Relaxed structures from a DFT study of the step C-H* + MoO2Cl2 → C-MoO2Cl* + HCl on diamond(111), with one H on each top C atom

They can include metastable forms, forms that only their symmetry keeps from distorting, and reference structures, such as a clean host or a free molecule. Many lattices were held, and may come from another functional. Learned potentials proposed many of the starting structures, and made any amorphous part.

A slab (96 C, 1 Cl, 31 H, 1 Mo and 2 O atoms), relaxed in r2SCAN+rVV10 with the first 48 atoms held:
131
Lattice="10.0616 0 0 -5.0308 8.7136 0 0 0 19" pbc="T T F"
H 1.258 0.726 4.75
H 3.773 0.726 4.75
H 6.288 0.726 4.75
H 8.804 0.726 4.75
H 0 2.905 4.75
H 2.515 2.905 4.75
H 5.031 2.905 4.75
H 7.546 2.905 4.75
H -1.258 5.083 4.75
H 1.258 5.083 4.75
H 3.773 5.083 4.75
H 6.288 5.083 4.75
H -2.515 7.261 4.75
H 0 7.261 4.75
H 2.515 7.261 4.75
H 5.031 7.261 4.75
C 1.258 0.726 5.851
C 3.773 0.726 5.851
C 6.288 0.726 5.851
C 8.804 0.726 5.851
C 0 2.905 5.851
C 2.515 2.905 5.851
C 5.031 2.905 5.851
C 7.546 2.905 5.851
C -1.258 5.083 5.851
C 1.258 5.083 5.851
C 3.773 5.083 5.851
C 6.288 5.083 5.851
C -2.515 7.261 5.851
C 0 7.261 5.851
C 2.515 7.261 5.851
C 5.031 7.261 5.851
C 0 0 6.364
C 2.515 0 6.364
C 5.031 0 6.364
C 7.546 0 6.364
C -1.258 2.178 6.364
C 1.258 2.178 6.364
C 3.773 2.178 6.364
C 6.288 2.178 6.364
C -2.515 4.357 6.364
C 0 4.357 6.364
C 2.515 4.357 6.364
C 5.031 4.357 6.364
C -3.773 6.535 6.364
C -1.258 6.535 6.364
C 1.258 6.535 6.364
C 3.773 6.535 6.364
C 0.001 0 7.911
C 2.515 0 7.911
C 5.031 0 7.904
C 7.546 0 7.904
C -1.258 2.178 7.906
C 1.258 2.177 7.909
C 3.773 2.178 7.906
C 6.289 2.179 7.9
C -2.516 4.357 7.903
C 0 4.357 7.905
C 2.516 4.357 7.905
C 5.031 4.357 7.903
C -3.773 6.536 7.91
C -1.258 6.535 7.904
C 1.258 6.535 7.905
C 3.773 6.535 7.904
C 0.002 1.45 8.422
C 2.513 1.45 8.422
C 5.033 1.453 8.412
C 7.544 1.453 8.412
C -1.258 3.631 8.415
C 1.258 3.631 8.418
C 3.774 3.631 8.415
C 6.289 3.631 8.415
C -2.515 5.808 8.416
C 0 5.809 8.418
C 2.515 5.809 8.418
C 5.031 5.808 8.416
C -3.773 7.993 8.429
C -1.257 7.987 8.419
C 1.258 7.987 8.417
C 3.773 7.987 8.419
C -0.005 1.451 9.982
C 2.52 1.451 9.982
C 5.035 1.454 9.953
C 7.542 1.454 9.953
C -1.262 3.633 9.96
C 1.258 3.634 9.965
C 3.778 3.633 9.96
C 6.288 3.631 9.962
C -2.515 5.807 9.959
C 0 5.809 9.965
C 2.515 5.809 9.965
C 5.031 5.807 9.959
C -3.773 7.986 10.002
C -1.255 7.986 9.964
C 1.258 7.987 9.964
C 3.77 7.986 9.964
C 3.788 0.727 10.447
C 6.289 0.728 10.446
C 8.789 0.727 10.447
C -0.006 2.91 10.446
C 2.521 2.91 10.446
C 5.033 2.904 10.448
C 7.544 2.904 10.448
C 6.289 5.082 10.449
C 1.258 0.734 10.501
C -1.259 5.083 10.451
C 1.258 5.085 10.455
C 3.774 5.083 10.451
C -2.509 7.251 10.458
C 0.001 7.261 10.453
C 2.514 7.261 10.453
C 5.025 7.251 10.458
H 3.833 0.725 11.544
H 8.744 0.725 11.544
H 6.288 0.733 11.551
H -0.028 2.947 11.554
H 2.544 2.947 11.554
H 5.031 2.899 11.553
H 7.545 2.899 11.553
H -1.262 5.083 11.556
H 1.258 5.086 11.559
H 3.777 5.083 11.556
H 6.289 5.086 11.554
H -2.485 7.219 11.557
H 5 7.219 11.557
H -0.001 7.263 11.558
H 2.516 7.263 11.558
Mo 1.259 0.95 12.739
O 2.607 0.091 13.268
O 9.973 0.09 13.269
Cl 1.257 2.94 13.865

A slab (96 C, 1 Cl, 31 H, 1 Mo and 2 O atoms), relaxed in rev-vdW-DF2 with the first 48 atoms held:
131
Lattice="10.0616 0 0 -5.0308 8.7136 0 0 0 19" pbc="T T F"
H 1.258 0.726 4.75
H 3.773 0.726 4.75
H 6.288 0.726 4.75
H 8.804 0.726 4.75
H 0 2.905 4.75
H 2.515 2.905 4.75
H 5.031 2.905 4.75
H 7.546 2.905 4.75
H -1.258 5.083 4.75
H 1.258 5.083 4.75
H 3.773 5.083 4.75
H 6.288 5.083 4.75
H -2.515 7.261 4.75
H 0 7.261 4.75
H 2.515 7.261 4.75
H 5.031 7.261 4.75
C 1.258 0.726 5.851
C 3.773 0.726 5.851
C 6.288 0.726 5.851
C 8.804 0.726 5.851
C 0 2.905 5.851
C 2.515 2.905 5.851
C 5.031 2.905 5.851
C 7.546 2.905 5.851
C -1.258 5.083 5.851
C 1.258 5.083 5.851
C 3.773 5.083 5.851
C 6.288 5.083 5.851
C -2.515 7.261 5.851
C 0 7.261 5.851
C 2.515 7.261 5.851
C 5.031 7.261 5.851
C 0 0 6.364
C 2.515 0 6.364
C 5.031 0 6.364
C 7.546 0 6.364
C -1.258 2.178 6.364
C 1.258 2.178 6.364
C 3.773 2.178 6.364
C 6.288 2.178 6.364
C -2.515 4.357 6.364
C 0 4.357 6.364
C 2.515 4.357 6.364
C 5.031 4.357 6.364
C -3.773 6.535 6.364
C -1.258 6.535 6.364
C 1.258 6.535 6.364
C 3.773 6.535 6.364
C 0.001 0 7.915
C 2.515 0 7.915
C 5.031 0 7.908
C 7.546 0 7.908
C -1.258 2.178 7.911
C 1.258 2.177 7.913
C 3.773 2.178 7.911
C 6.288 2.179 7.904
C -2.516 4.357 7.907
C 0 4.357 7.909
C 2.516 4.357 7.909
C 5.031 4.357 7.907
C -3.773 6.537 7.915
C -1.258 6.535 7.909
C 1.258 6.535 7.909
C 3.773 6.535 7.909
C 0.002 1.45 8.429
C 2.513 1.45 8.429
C 5.033 1.453 8.418
C 7.544 1.453 8.418
C -1.258 3.631 8.421
C 1.258 3.631 8.423
C 3.774 3.631 8.421
C 6.289 3.631 8.421
C -2.515 5.808 8.422
C 0 5.809 8.423
C 2.515 5.809 8.423
C 5.031 5.809 8.422
C -3.773 7.993 8.437
C -1.257 7.987 8.425
C 1.258 7.987 8.422
C 3.773 7.987 8.425
C -0.004 1.451 9.993
C 2.519 1.451 9.993
C 5.035 1.454 9.962
C 7.542 1.454 9.962
C -1.262 3.633 9.97
C 1.258 3.633 9.975
C 3.777 3.633 9.97
C 6.288 3.631 9.972
C -2.515 5.807 9.968
C 0 5.809 9.975
C 2.515 5.809 9.975
C 5.031 5.807 9.969
C -3.773 7.987 10.015
C -1.255 7.986 9.974
C 1.258 7.987 9.973
C 3.771 7.986 9.974
C 1.258 0.735 10.517
C 3.788 0.727 10.459
C 6.288 0.728 10.457
C 8.789 0.727 10.459
C -0.005 2.91 10.457
C 2.521 2.91 10.457
C 5.033 2.904 10.459
C 7.544 2.903 10.459
C -1.259 5.083 10.462
C 1.258 5.085 10.466
C 3.774 5.083 10.462
C 6.289 5.083 10.46
C -2.509 7.251 10.471
C 0.001 7.261 10.465
C 2.514 7.261 10.465
C 5.024 7.251 10.471
H 3.835 0.726 11.564
H 6.288 0.733 11.571
H 8.741 0.726 11.564
H -0.028 2.947 11.575
H 2.544 2.947 11.574
H 5.032 2.898 11.574
H 7.545 2.898 11.574
H -1.262 5.084 11.577
H 1.258 5.088 11.58
H 3.777 5.083 11.577
H 6.289 5.086 11.575
H -2.483 7.216 11.578
H 4.999 7.217 11.579
H 0 7.263 11.579
H 2.515 7.263 11.579
Mo 1.26 0.956 12.772
O 2.613 0.08 13.296
O 9.96 0.093 13.298
Cl 1.272 2.951 13.895

A slab (96 C, 1 Cl, 31 H, 1 Mo and 2 O atoms), relaxed in PBEsol with the first 48 atoms held:
131
Lattice="10.0616 0 0 -5.0308 8.7136 0 0 0 19" pbc="T T F"
H 1.258 0.726 4.75
H 3.773 0.726 4.75
H 6.288 0.726 4.75
H 8.804 0.726 4.75
H 0 2.905 4.75
H 2.515 2.905 4.75
H 5.031 2.905 4.75
H 7.546 2.905 4.75
H -1.258 5.083 4.75
H 1.258 5.083 4.75
H 3.773 5.083 4.75
H 6.288 5.083 4.75
H -2.515 7.261 4.75
H 0 7.261 4.75
H 2.515 7.261 4.75
H 5.031 7.261 4.75
C 1.258 0.726 5.851
C 3.773 0.726 5.851
C 6.288 0.726 5.851
C 8.804 0.726 5.851
C 0 2.905 5.851
C 2.515 2.905 5.851
C 5.031 2.905 5.851
C 7.546 2.905 5.851
C -1.258 5.083 5.851
C 1.258 5.083 5.851
C 3.773 5.083 5.851
C 6.288 5.083 5.851
C -2.515 7.261 5.851
C 0 7.261 5.851
C 2.515 7.261 5.851
C 5.031 7.261 5.851
C 0 0 6.364
C 2.515 0 6.364
C 5.031 0 6.364
C 7.546 0 6.364
C -1.258 2.178 6.364
C 1.258 2.178 6.364
C 3.773 2.178 6.364
C 6.288 2.178 6.364
C -2.515 4.357 6.364
C 0 4.357 6.364
C 2.515 4.357 6.364
C 5.031 4.357 6.364
C -3.773 6.535 6.364
C -1.258 6.535 6.364
C 1.258 6.535 6.364
C 3.773 6.535 6.364
C 0.001 0 7.909
C 2.515 0 7.909
C 5.031 0 7.902
C 7.546 0 7.902
C -1.258 2.178 7.904
C 1.258 2.177 7.907
C 3.773 2.178 7.904
C 6.288 2.179 7.899
C -2.516 4.357 7.901
C 0 4.357 7.903
C 2.516 4.357 7.903
C 5.031 4.357 7.901
C -3.773 6.537 7.908
C -1.258 6.535 7.902
C 1.258 6.535 7.903
C 3.773 6.535 7.902
C 0.002 1.45 8.42
C 2.513 1.45 8.42
C 5.033 1.453 8.41
C 7.544 1.453 8.41
C -1.258 3.631 8.413
C 1.258 3.631 8.414
C 3.773 3.631 8.413
C 6.289 3.631 8.412
C -2.515 5.809 8.414
C 0 5.809 8.415
C 2.515 5.809 8.415
C 5.031 5.809 8.414
C -3.773 7.994 8.428
C -1.257 7.987 8.416
C 1.258 7.987 8.414
C 3.773 7.987 8.416
C 5.035 1.454 9.949
C 7.542 1.454 9.949
C -0.004 1.451 9.977
C 2.519 1.451 9.977
C -1.262 3.633 9.958
C 1.258 3.633 9.96
C 3.777 3.633 9.958
C 6.288 3.631 9.958
C -2.515 5.807 9.955
C 0 5.81 9.96
C 2.515 5.81 9.96
C 5.031 5.807 9.955
C -3.773 7.987 9.999
C -1.255 7.986 9.96
C 1.258 7.987 9.959
C 3.771 7.986 9.959
C 3.787 0.727 10.441
C 6.288 0.727 10.439
C 8.79 0.727 10.441
C -0.004 2.91 10.439
C 2.52 2.91 10.439
C 5.033 2.903 10.442
C 7.544 2.903 10.442
C -1.259 5.084 10.445
C 1.258 5.085 10.447
C 3.774 5.084 10.445
C 6.288 5.083 10.443
C 0.001 7.261 10.446
C 2.514 7.261 10.446
C 1.258 0.735 10.497
C -2.509 7.252 10.453
C 5.024 7.252 10.453
H 3.828 0.723 11.549
H 8.749 0.723 11.549
H 6.288 0.732 11.554
H -0.02 2.946 11.56
H 2.535 2.946 11.56
H 5.033 2.899 11.557
H 7.544 2.899 11.557
H -1.262 5.085 11.559
H 1.258 5.085 11.562
H 3.777 5.085 11.559
H 6.289 5.085 11.558
H -2.484 7.223 11.563
H 4.999 7.224 11.563
H 0 7.263 11.561
H 2.516 7.263 11.561
Mo 1.258 0.963 12.729
O 2.605 0.095 13.257
O 9.969 0.1 13.258
Cl 1.261 2.934 13.863
